Relaxed structures from a DFT study of an O vacancy near the interface of amorphous HfO2 on amorphous InGaZn4O7

They can include metastable forms and reference structures, such as a clean host or a free molecule. Learned potentials proposed many of the starting structures, and made any amorphous part.

A reaction's end (Ga11H2Hf40In11O156Zn44, charge +2), relaxed in r2SCAN:
264
Lattice="11 0 0 0 11 0 0 0 26.5684" pbc="T T T"
O 4.352 8.581 0.135
O 10.895 7.119 0.581
O 2.901 6.47 0.653
In 1.543 2.512 0.801
O 6.732 8.97 0.938
O 9.692 9.514 0.889
Zn 7.311 7.118 1.149
Zn 0.15 10.794 1.06
O 6.153 5.55 1.306
Zn 5.893 1.78 1.42
O 1.311 4.452 1.459
Zn 2.825 8.358 1.468
O 1.824 9.95 1.547
In 7.963 10.512 1.6
O 5.154 10.969 1.55
O 10.894 1.589 1.983
Zn 4.408 6.027 1.952
Zn 3.31 0.034 2.17
Zn 10.164 7.964 2.204
O 7.816 1.446 2.311
O 2.66 1.859 2.438
O 5.448 3.227 2.586
O 8.933 4.134 2.629
Zn 5.518 9.143 2.568
Ga 9.329 2.367 2.731
Zn 6.959 4.368 2.663
O 8.424 7.262 2.787
O 4.216 7.794 2.864
Zn 1.485 5.16 3.206
O 3.465 5.402 3.585
O 0.142 6.508 3.636
O 7.058 9.954 3.59
Zn 1.008 1.837 3.68
In 3.763 3.212 3.712
O 10.275 9.172 3.916
O 4.028 10.566 4.013
In 9.087 5.701 4.093
Zn 5.819 0.275 4.356
O 1.749 3.506 4.42
Zn 8.225 8.68 4.446
O 9.992 1.883 4.476
O 7.14 4.878 4.59
Ga 3.619 7.021 4.598
O 2.213 8.356 4.574
Zn 10.168 10.951 4.691
Ga 0.432 7.954 4.756
O 5.051 2.067 5.021
O 1.31 0.306 5.076
Ga 2.765 10.028 5.164
Zn 6.399 3.365 5.425
O 8.325 7.192 5.66
O 5.085 7.379 5.657
O 10.104 4.955 5.838
Zn 1.096 4.672 5.888
Zn 6.573 6.153 6.036
Zn 9.61 3.063 6.066
O 8.942 10.415 6.099
O 2.429 6.085 6.201
O 6.051 10.853 6.362
Ga 1.232 1.348 6.627
O 0.146 7.939 6.572
Zn 4.713 1.295 6.749
O 7.815 2.423 6.703
Zn 5.425 8.989 6.652
Ga 7.725 0.512 6.921
O 0.5 2.986 6.916
O 5.434 4.522 6.851
O 3.324 9.495 6.885
In 9.541 6.556 7.292
Zn 10.23 9.567 7.329
O 2.9 1.141 7.412
Zn 3.777 5.301 7.398
Zn 2.043 7.673 7.51
O 0.203 0.257 7.714
O 7.744 5.483 7.941
O 6.415 8.325 8.242
In 6.692 3.631 8.351
O 5.303 2.033 8.467
Ga 2.699 10.456 8.47
O 7.749 0.29 8.741
Zn 0.695 3.902 8.693
O 10.777 5.61 8.734
O 3.569 6.886 8.716
O 9.444 8.398 8.73
O 2.664 4.158 8.856
O 1.548 9.051 8.89
Zn 3.371 2.364 9.143
Zn 4.682 8.357 9.296
Ga 0.297 0.929 9.434
In 6.816 6.472 9.498
Zn 5.785 0.572 9.615
O 4.256 10.238 9.597
In 7.769 9.379 9.749
O 2.094 0.765 9.848
O 10.731 2.605 9.783
O 5.43 4.937 10.022
In 10.961 8.936 10.263
O 7.443 3.112 10.369
In 3.374 5.552 10.361
O 10.17 10.895 10.405
Zn 8.322 1.339 10.45
Ga 10.321 5.938 10.458
O 6.206 8.085 10.716
O 8.462 6.138 10.854
O 4.147 2.071 10.966
O 6.926 0.003 11.098
O 0.526 7.149 11.142
Zn 5.637 3.337 11.259
O 8.979 8.904 11.486
In 3.405 10.975 11.506
Zn 8.449 4.282 11.602
Zn 10.778 2.632 11.729
O 10.462 4.564 11.7
O 3.751 7.151 11.762
O 2.412 4.589 12.033
O 1.681 9.835 12.038
Zn 2.058 7.949 12.218
O 9.142 1.583 12.33
Zn 2.756 2.647 12.255
Ga 5.269 8.052 12.288
Zn 9.516 10.615 12.281
Zn 8.325 7.41 12.493
O 4.785 9.789 12.731
O 1.077 1.937 12.939
Zn 6.533 10.788 12.972
O 5.2 3.908 13.101
Zn 0.618 5.381 13.054
O 3.678 1.093 13.412
O 6.486 7.132 13.366
O 8.182 4.12 13.521
Zn 3.532 4.982 13.551
O 1.457 7 13.825
Zn 1.173 10.711 13.751
O 6.65 1.593 13.852
Ga 8.364 2.304 13.9
Zn 6.471 5.134 13.876
O 9.506 6.695 13.868
O 10.278 9.945 13.933
Zn 10.764 8.065 14.319
O 7.339 9.623 14.311
H 4.584 7.346 14.415
Hf 4.875 2.284 14.578
O 10.927 4.276 14.608
H 3.914 6.05 14.592
Zn 4.044 10.375 14.611
O 2.909 3.37 14.775
Hf 0.968 2.554 14.945
O 4.564 8.162 14.957
O 2.341 9.573 15.012
O 9.544 1.675 15.214
Hf 9.271 5.256 15.3
O 1.09 0.671 15.496
O 7.256 5.924 15.498
Hf 6.729 7.927 15.504
Hf 8.904 10.37 15.464
Hf 2.521 7.501 15.57
O 4.762 0.769 15.959
O 5.152 3.764 15.993
O 0.623 7.949 16.138
O 8.137 3.804 16.208
O 8.586 8.382 16.164
O 7.625 0.579 16.505
O 2.659 5.893 16.731
O 1.514 3.037 16.84
O 10.319 10.006 16.797
Hf 3.237 4.112 16.924
O 6.018 9.318 16.924
Hf 1.384 10.179 16.914
O 5.607 6.743 17.043
O 9.735 6.011 17.088
Hf 8.714 2.192 17.272
Hf 6.517 4.824 17.334
O 2.95 8.627 17.316
Hf 5.894 0.302 17.632
Hf 10.175 7.943 17.578
O 1.875 0.638 18.14
Hf 4.75 8.223 18.062
O 10.15 3.522 18.155
O 7.151 2.902 18.313
O 10.075 1.029 18.357
O 4.693 4.387 18.4
Hf 0.77 2.219 18.598
O 0.552 9.141 18.681
O 7.623 5.828 18.765
O 4.779 10.092 18.895
O 7.433 0.346 19.022
O 8.787 8.647 18.97
O 2.192 3.904 19.148
O 5.048 1.62 19.191
Hf 9.472 5.118 19.224
O 0.147 6.559 19.23
Hf 9.241 10.624 19.635
O 5.564 7.526 19.816
Hf 4.111 3.341 20.074
Hf 7.119 2.052 20.337
Hf 7.605 7.703 20.332
O 8.547 3.628 20.426
Hf 1.545 5.512 20.365
Hf 4.313 0.082 20.545
Hf 1.126 8.841 20.511
O 0.487 2.027 20.592
O 2.615 7.382 20.621
O 2.383 10.371 20.661
O 8.867 1.124 20.916
O 10.765 4.64 20.904
O 8.864 6.394 21.009
O 10.791 10.344 21.048
O 3.237 1.766 21.091
O 5.817 3.492 21.103
O 3.356 4.836 21.331
O 8.239 9.536 21.293
O 6.072 0.591 21.461
Hf 9.86 2.746 21.675
Hf 4.599 7.391 21.672
O 4.67 9.467 21.81
Hf 1.518 0.819 21.9
O 10.93 7.88 22.046
O 6.632 7.986 22.187
O 1.28 5.79 22.463
O 5.639 5.887 22.59
Hf 10.018 5.931 22.628
O 7.755 2.554 22.705
Hf 6.521 10.046 22.701
O 1.51 3.011 22.887
Hf 9.869 9.852 22.89
O 10.756 1.065 23.049
Hf 6.424 4.088 23.011
O 1.439 9.646 22.991
O 10.148 3.933 23.329
Hf 2.746 4.43 23.271
O 3.516 7.405 23.377
O 8.132 5.468 23.503
Hf 1.473 7.621 23.508
O 4.53 3.427 23.633
O 8.225 10.848 23.584
O 2.522 0.825 23.704
O 8.848 8.173 23.743
Hf 7.022 7.104 24.122
O 5.666 0.592 24.249
O 6.024 8.921 24.509
Hf 0.338 2.458 24.572
O 10.88 6.697 24.551
Hf 7.665 1.473 24.67
O 2.37 5.701 24.843
O 10.691 9.695 24.799
Hf 4.043 1.802 24.868
O 7.079 3.544 25.018
Zn 9.001 4.128 25.035
Hf 1.793 10.401 24.969
O 9.426 2.063 25.227
O 5.526 6.081 25.223
O 2.063 8.405 25.309
O 2.306 2.965 25.403
Hf 3.849 7.147 25.47
Hf 9.788 8.108 25.694
O 3.594 0.003 25.841
O 10.878 4.111 25.812
O 8.107 7.044 25.923
O 0.821 0.896 26.024
Hf 5.503 10.155 26.119
O 7.207 0.397 26.346
Zn 5.821 4.38 26.308
O 4.973 2.604 26.427
Hf 1.027 5.651 26.435

A reaction's end (Ga11H2Hf40In11O156Zn44, charge +2), relaxed in r2SCAN:
264
Lattice="11 0 0 0 11 0 0 0 26.5684" pbc="T T T"
O 4.35 8.586 0.129
O 10.887 7.122 0.579
O 2.898 6.477 0.659
In 1.557 2.511 0.804
O 6.734 8.973 0.934
O 9.699 9.517 0.892
Zn 0.156 10.797 1.072
Zn 7.319 7.122 1.151
O 6.162 5.553 1.301
Zn 5.894 1.784 1.419
O 1.313 4.451 1.46
Zn 2.835 8.363 1.48
O 1.834 9.957 1.543
O 5.158 10.972 1.547
In 7.967 10.516 1.594
O 10.909 1.592 1.983
Zn 4.418 6.027 1.952
Zn 3.318 0.035 2.186
Zn 10.171 7.966 2.212
O 7.825 1.451 2.297
O 2.672 1.861 2.442
O 5.458 3.235 2.579
O 8.953 4.134 2.624
Zn 5.531 9.145 2.573
Ga 9.341 2.365 2.729
Zn 6.977 4.371 2.658
O 8.432 7.256 2.789
O 4.23 7.795 2.863
Zn 1.5 5.158 3.21
O 3.479 5.402 3.583
O 0.153 6.505 3.642
O 7.078 9.951 3.587
Zn 1.018 1.838 3.691
In 3.782 3.21 3.718
O 10.286 9.166 3.925
O 4.043 10.559 4.023
In 9.107 5.695 4.101
Zn 5.84 0.264 4.366
O 1.767 3.507 4.421
O 10.005 1.876 4.47
Zn 8.239 8.673 4.45
O 7.164 4.869 4.581
Ga 3.628 7.024 4.599
O 2.219 8.356 4.558
Zn 10.181 10.945 4.708
Ga 0.442 7.948 4.769
O 5.072 2.057 5.02
O 1.327 0.303 5.085
Ga 2.776 10.017 5.172
Zn 6.431 3.35 5.427
O 8.348 7.186 5.67
O 5.099 7.378 5.658
Zn 1.11 4.662 5.892
O 10.124 4.95 5.852
Zn 6.598 6.151 6.024
Zn 9.626 3.053 6.07
O 8.975 10.416 6.127
O 2.44 6.092 6.184
O 6.079 10.828 6.364
Ga 1.258 1.328 6.646
O 0.164 7.936 6.587
Zn 4.734 1.263 6.744
O 7.838 2.415 6.699
Zn 5.439 8.976 6.671
O 5.481 4.536 6.827
Ga 7.741 0.506 6.948
O 0.508 2.96 6.91
O 3.315 9.469 6.894
Zn 3.804 5.283 7.332
In 9.568 6.551 7.317
O 2.924 1.11 7.436
Zn 10.236 9.556 7.377
Zn 2.054 7.66 7.526
O 0.274 0.215 7.752
O 7.787 5.479 7.964
O 6.445 8.323 8.268
O 5.362 2.012 8.424
In 6.708 3.636 8.355
Ga 2.693 10.426 8.486
Zn 0.755 3.881 8.682
O 2.729 4.105 8.719
O 10.858 5.611 8.749
O 3.604 6.875 8.708
O 7.823 0.279 8.758
O 9.474 8.378 8.774
O 1.571 9.005 8.947
Zn 3.429 2.337 9.124
Zn 4.708 8.348 9.315
Ga 0.318 0.921 9.462
In 6.848 6.473 9.515
O 4.251 10.21 9.604
Zn 5.716 0.641 9.74
O 10.769 2.61 9.784
In 7.76 9.374 9.76
O 2.112 0.749 9.9
O 5.488 4.893 9.974
In 3.438 5.478 10.266
In 10.995 8.921 10.348
Zn 8.33 1.341 10.413
O 7.452 3.101 10.373
O 10.213 10.884 10.443
Ga 10.375 5.895 10.469
O 8.505 6.112 10.846
O 6.14 8.036 10.761
O 4.301 1.932 10.9
O 6.95 10.985 11.105
Zn 5.647 3.342 11.295
O 0.493 7.12 11.277
O 8.972 8.9 11.502
In 3.366 10.873 11.52
Zn 8.473 4.245 11.587
Zn 10.825 2.635 11.736
O 2.469 4.369 11.734
O 10.469 4.546 11.744
O 3.792 6.907 11.924
O 1.664 9.689 12.067
Zn 2.806 2.537 12.164
O 9.129 1.627 12.306
Zn 2.082 7.811 12.298
Zn 9.431 10.649 12.26
Ga 5.233 7.975 12.398
Zn 8.357 7.366 12.451
O 4.756 9.751 12.713
O 1.087 1.868 12.937
Zn 6.469 10.806 12.954
O 5.122 3.974 13.094
Zn 0.309 5.55 13.206
Zn 3.299 5.094 13.327
O 3.652 1.108 13.381
O 6.588 7.126 13.355
O 8.174 4.132 13.52
Zn 1.113 10.751 13.73
O 6.586 1.641 13.8
Zn 6.491 5.133 13.809
O 9.643 6.622 13.808
Ga 8.32 2.31 13.869
O 1.904 6.54 13.855
O 10.19 10.05 13.932
O 7.238 9.694 14.35
Hf 4.815 2.303 14.549
H 4.547 6.178 14.6
Zn 10.33 8.22 14.567
O 2.901 3.49 14.732
O 10.821 4.209 14.678
Zn 4.122 10.22 14.672
Hf 1.032 2.616 14.913
H 4.552 5.479 14.901
O 4.53 8.147 14.891
O 2.273 9.638 14.982
O 9.395 1.624 15.224
Hf 9.206 5.251 15.369
O 1.027 0.746 15.511
O 7.219 5.925 15.492
Hf 2.565 7.611 15.529
Hf 6.588 7.921 15.462
Hf 8.798 10.464 15.461
O 4.716 0.759 15.931
O 5.115 3.742 16.04
O 0.586 7.906 16.033
O 8.627 8.329 15.985
O 8.098 3.812 16.242
O 7.524 0.624 16.534
O 2.82 5.966 16.646
O 10.266 10 16.741
O 1.516 3.085 16.836
O 6.011 9.33 16.948
Hf 1.338 10.249 16.894
Hf 3.233 4.156 16.956
O 9.701 6.019 17.134
O 5.612 6.767 17.062
Hf 8.663 2.195 17.304
O 2.907 8.701 17.319
Hf 6.491 4.843 17.368
Hf 5.821 0.323 17.634
Hf 10.162 7.968 17.554
O 1.864 0.675 18.132
Hf 4.709 8.241 18.057
O 10.116 3.534 18.173
O 10.063 1.028 18.329
O 7.132 2.96 18.36
O 4.682 4.431 18.436
Hf 0.745 2.251 18.581
O 0.511 9.178 18.642
O 7.596 5.859 18.799
O 8.745 8.661 18.91
O 4.753 10.096 18.912
O 7.413 0.4 19.011
O 2.181 3.944 19.137
O 5.005 1.636 19.186
Hf 9.454 5.144 19.246
O 0.152 6.603 19.238
Hf 9.207 10.639 19.626
O 5.528 7.542 19.808
Hf 4.09 3.354 20.088
Hf 7.579 7.707 20.299
Hf 7.109 2.076 20.359
Hf 1.536 5.536 20.38
O 8.533 3.663 20.456
Hf 1.096 8.844 20.474
Hf 4.288 0.093 20.555
O 0.481 2.043 20.575
O 2.6 7.402 20.623
O 2.358 10.373 20.651
O 8.867 1.151 20.901
O 10.756 4.663 20.903
O 8.862 6.432 21.005
O 10.771 10.347 21.028
O 3.217 1.776 21.102
O 5.793 3.504 21.113
O 3.334 4.843 21.344
O 8.22 9.548 21.258
O 6.056 0.6 21.452
Hf 9.864 2.767 21.675
Hf 4.587 7.406 21.673
O 4.649 9.482 21.82
Hf 1.496 0.823 21.896
O 10.927 7.895 22.032
O 6.621 7.997 22.169
O 1.267 5.803 22.472
O 5.626 5.901 22.587
Hf 9.997 5.958 22.64
O 7.729 2.555 22.698
Hf 6.513 10.053 22.688
O 1.479 3.021 22.882
Hf 9.869 9.85 22.883
O 10.738 1.078 23.037
Hf 6.41 4.101 23.018
O 1.411 9.669 22.992
O 10.128 3.952 23.33
Hf 2.722 4.431 23.284
O 3.504 7.416 23.378
O 8.113 5.477 23.496
Hf 1.466 7.639 23.501
O 4.515 3.44 23.635
O 8.219 10.848 23.567
O 2.507 0.837 23.7
O 8.85 8.163 23.72
Hf 7.01 7.116 24.114
O 5.66 0.603 24.24
O 10.875 6.713 24.547
O 6.026 8.934 24.499
Hf 0.326 2.463 24.576
Hf 7.657 1.473 24.659
O 2.361 5.708 24.85
O 10.674 9.706 24.797
Hf 4.038 1.807 24.864
O 7.072 3.548 25.017
Zn 8.991 4.131 25.039
Hf 1.785 10.412 24.971
O 9.417 2.068 25.222
O 5.518 6.088 25.218
O 2.054 8.416 25.304
O 2.298 2.976 25.395
Hf 3.838 7.15 25.473
Hf 9.784 8.115 25.695
O 3.591 0.008 25.833
O 10.868 4.12 25.809
O 8.098 7.059 25.912
O 0.816 0.904 26.024
Hf 5.501 10.16 26.118
O 7.207 0.395 26.334
Zn 5.817 4.384 26.31
O 4.965 2.607 26.425
Hf 1.022 5.652 26.443

A reaction's end (Ga11H2Hf40In11O156Zn44, charge +2), relaxed in HSE06:
264
Lattice="11 0 0 0 11 0 0 0 26.5684" pbc="T T T"
O 4.353 8.58 0.113
O 2.9 6.47 0.63
O 10.897 7.119 0.57
In 1.542 2.514 0.795
O 6.729 8.964 0.931
O 9.688 9.514 0.893
Zn 7.311 7.107 1.136
Zn 0.152 10.798 1.054
O 6.142 5.545 1.303
Zn 5.895 1.77 1.407
O 1.315 4.452 1.436
Zn 2.824 8.364 1.436
O 1.824 9.954 1.543
O 5.144 10.961 1.536
In 7.954 10.501 1.584
Zn 4.399 6.043 1.946
O 10.904 1.598 1.976
Zn 3.303 0.045 2.176
Zn 10.165 7.951 2.201
O 7.837 1.424 2.288
O 2.659 1.873 2.426
O 5.451 3.204 2.588
O 8.926 4.12 2.637
Zn 5.51 9.149 2.553
Ga 9.332 2.357 2.718
Zn 6.947 4.366 2.664
O 8.431 7.235 2.782
O 4.197 7.805 2.856
Zn 1.492 5.154 3.186
O 3.47 5.402 3.581
O 0.141 6.495 3.645
O 7.053 9.943 3.581
Zn 1.01 1.842 3.681
In 3.767 3.209 3.7
O 10.271 9.158 3.926
O 4.013 10.569 4.02
In 9.086 5.681 4.091
Zn 5.807 0.254 4.375
O 1.761 3.511 4.405
Zn 8.222 8.642 4.403
O 9.994 1.877 4.461
O 7.14 4.867 4.585
Ga 3.615 7.025 4.588
O 2.203 8.349 4.598
Zn 10.16 10.945 4.696
Ga 0.423 7.938 4.763
O 5.037 2.081 5.027
O 1.31 0.308 5.085
Ga 2.756 10.023 5.171
Zn 6.396 3.365 5.448
O 5.08 7.388 5.639
O 8.323 7.172 5.656
O 10.098 4.943 5.832
Zn 1.095 4.658 5.879
Zn 6.561 6.154 6.008
Zn 9.614 3.047 6.059
O 8.947 10.445 6.116
O 2.427 6.071 6.205
O 6.05 10.856 6.369
Ga 1.235 1.333 6.644
O 0.127 7.922 6.574
O 7.814 2.422 6.717
Zn 5.409 8.983 6.675
Zn 4.709 1.303 6.753
Ga 7.717 0.516 6.938
O 0.504 2.972 6.914
O 5.45 4.537 6.87
O 3.32 9.501 6.89
In 9.532 6.533 7.284
Zn 10.213 9.559 7.323
O 2.9 1.13 7.422
Zn 3.775 5.298 7.41
Zn 2.037 7.658 7.513
O 0.221 0.237 7.73
O 7.759 5.471 7.977
O 6.394 8.314 8.266
In 6.695 3.635 8.361
O 5.312 2.041 8.47
Ga 2.695 10.445 8.483
Zn 0.693 3.895 8.696
O 10.764 5.604 8.737
O 3.561 6.874 8.727
O 9.417 8.394 8.723
O 7.741 0.274 8.753
O 2.667 4.15 8.872
O 1.545 9.039 8.896
Zn 3.374 2.353 9.149
Zn 4.668 8.341 9.333
Ga 0.313 0.911 9.448
In 6.822 6.466 9.506
Zn 5.775 0.562 9.611
O 4.25 10.228 9.611
O 10.755 2.585 9.791
In 7.752 9.373 9.756
O 2.106 0.752 9.855
O 5.434 4.944 10.031
In 10.928 8.914 10.22
O 7.438 3.113 10.373
In 3.386 5.545 10.363
O 10.197 10.872 10.415
Zn 8.3 1.334 10.467
Ga 10.313 5.934 10.458
O 6.22 8.067 10.727
O 8.46 6.132 10.861
O 4.151 2.057 10.974
O 0.494 7.166 11.139
O 6.919 10.997 11.1
Zn 5.63 3.336 11.262
O 8.964 8.902 11.474
In 3.414 10.973 11.52
Zn 8.453 4.28 11.607
Zn 10.78 2.629 11.734
O 10.466 4.564 11.697
O 3.75 7.18 11.723
O 2.431 4.599 12.028
O 1.719 9.851 12.072
Zn 2.047 7.953 12.202
O 9.143 1.576 12.331
Zn 2.767 2.656 12.261
Ga 5.268 8.053 12.287
Zn 9.536 10.597 12.278
Zn 8.324 7.409 12.494
O 4.792 9.786 12.739
O 1.087 1.961 12.95
Zn 6.53 10.79 12.979
O 5.203 3.908 13.11
Zn 0.595 5.394 13.069
O 3.693 1.097 13.421
O 6.472 7.141 13.381
O 8.181 4.115 13.527
Zn 3.531 4.978 13.562
O 1.461 7.011 13.824
Zn 1.179 10.704 13.772
O 6.652 1.594 13.857
Ga 8.363 2.3 13.895
Zn 6.472 5.138 13.891
O 9.51 6.689 13.869
O 10.278 9.945 13.943
Zn 10.762 8.062 14.333
O 7.355 9.631 14.324
H 4.601 7.393 14.417
Hf 4.882 2.288 14.585
O 10.927 4.274 14.62
H 3.914 6.088 14.575
Zn 4.047 10.378 14.622
O 2.918 3.373 14.785
Hf 0.978 2.558 14.951
O 4.57 8.182 14.986
O 2.344 9.582 15.04
O 9.526 1.678 15.22
Hf 9.268 5.255 15.309
O 1.081 0.679 15.506
O 7.262 5.933 15.506
Hf 6.738 7.938 15.514
Hf 8.912 10.373 15.479
Hf 2.521 7.51 15.576
O 4.773 0.78 15.967
O 5.153 3.777 15.996
O 0.627 7.951 16.146
O 8.131 3.817 16.222
O 8.598 8.387 16.167
O 7.635 0.578 16.524
O 2.669 5.897 16.722
O 1.525 3.039 16.845
O 10.324 10.002 16.815
Hf 3.242 4.119 16.926
O 6.03 9.325 16.934
Hf 1.384 10.18 16.927
O 9.733 6.016 17.091
O 5.624 6.754 17.051
Hf 8.715 2.201 17.273
Hf 6.518 4.831 17.34
O 2.956 8.622 17.325
Hf 5.901 0.307 17.638
Hf 10.182 7.943 17.586
O 1.865 0.642 18.146
O 10.152 3.524 18.148
Hf 4.758 8.232 18.061
O 7.149 2.898 18.313
O 10.065 1.038 18.364
O 4.694 4.387 18.4
Hf 0.766 2.224 18.596
O 0.568 9.127 18.686
O 7.626 5.834 18.773
O 4.776 10.1 18.89
O 7.426 0.346 19.037
O 8.796 8.65 18.977
O 2.198 3.908 19.144
O 5.049 1.622 19.199
Hf 9.472 5.117 19.225
O 0.145 6.547 19.228
Hf 9.233 10.63 19.64
O 5.567 7.537 19.817
Hf 4.11 3.343 20.072
Hf 7.117 2.055 20.34
Hf 7.612 7.702 20.329
O 8.551 3.623 20.419
Hf 1.543 5.515 20.362
Hf 4.317 0.088 20.544
Hf 1.133 8.854 20.521
O 0.485 2.033 20.589
O 2.61 7.382 20.63
O 2.388 10.381 20.672
O 8.864 1.127 20.919
O 10.763 4.64 20.9
O 8.871 6.394 21.003
O 10.788 10.344 21.044
O 3.239 1.769 21.086
O 5.815 3.496 21.1
O 3.343 4.826 21.328
O 8.242 9.537 21.294
O 6.068 0.594 21.463
Hf 9.857 2.744 21.671
Hf 4.606 7.404 21.672
O 4.681 9.472 21.805
Hf 1.519 0.833 21.898
O 10.934 7.878 22.043
O 6.637 7.988 22.181
O 1.276 5.787 22.457
O 5.637 5.894 22.586
Hf 10.024 5.926 22.616
O 7.748 2.56 22.698
Hf 6.529 10.047 22.695
O 1.507 3.005 22.89
Hf 9.871 9.855 22.889
O 10.759 1.066 23.045
Hf 6.421 4.096 23.004
O 1.433 9.643 22.983
O 10.147 3.934 23.318
Hf 2.741 4.426 23.262
O 3.514 7.41 23.369
O 8.133 5.475 23.491
Hf 1.473 7.617 23.5
O 4.524 3.434 23.63
O 8.227 10.853 23.579
O 2.524 0.822 23.696
O 8.848 8.188 23.747
Hf 7.03 7.111 24.118
O 5.671 0.596 24.246
O 10.881 6.701 24.542
O 6.031 8.926 24.496
Hf 0.334 2.457 24.571
Hf 7.658 1.475 24.661
O 2.369 5.705 24.826
O 10.699 9.695 24.796
Hf 4.041 1.803 24.863
O 7.076 3.547 25.002
Zn 9 4.126 25.019
Hf 1.794 10.402 24.955
O 9.42 2.072 25.216
O 5.53 6.092 25.215
O 2.066 8.406 25.294
O 2.305 2.961 25.405
Hf 3.849 7.148 25.453
Hf 9.793 8.112 25.688
O 3.598 0.001 25.82
O 10.882 4.113 25.798
O 8.116 7.044 25.914
O 0.826 0.899 26.015
Hf 5.505 10.155 26.11
O 7.205 0.392 26.336
Zn 5.818 4.384 26.293
O 4.979 2.601 26.413
Hf 1.027 5.651 26.417
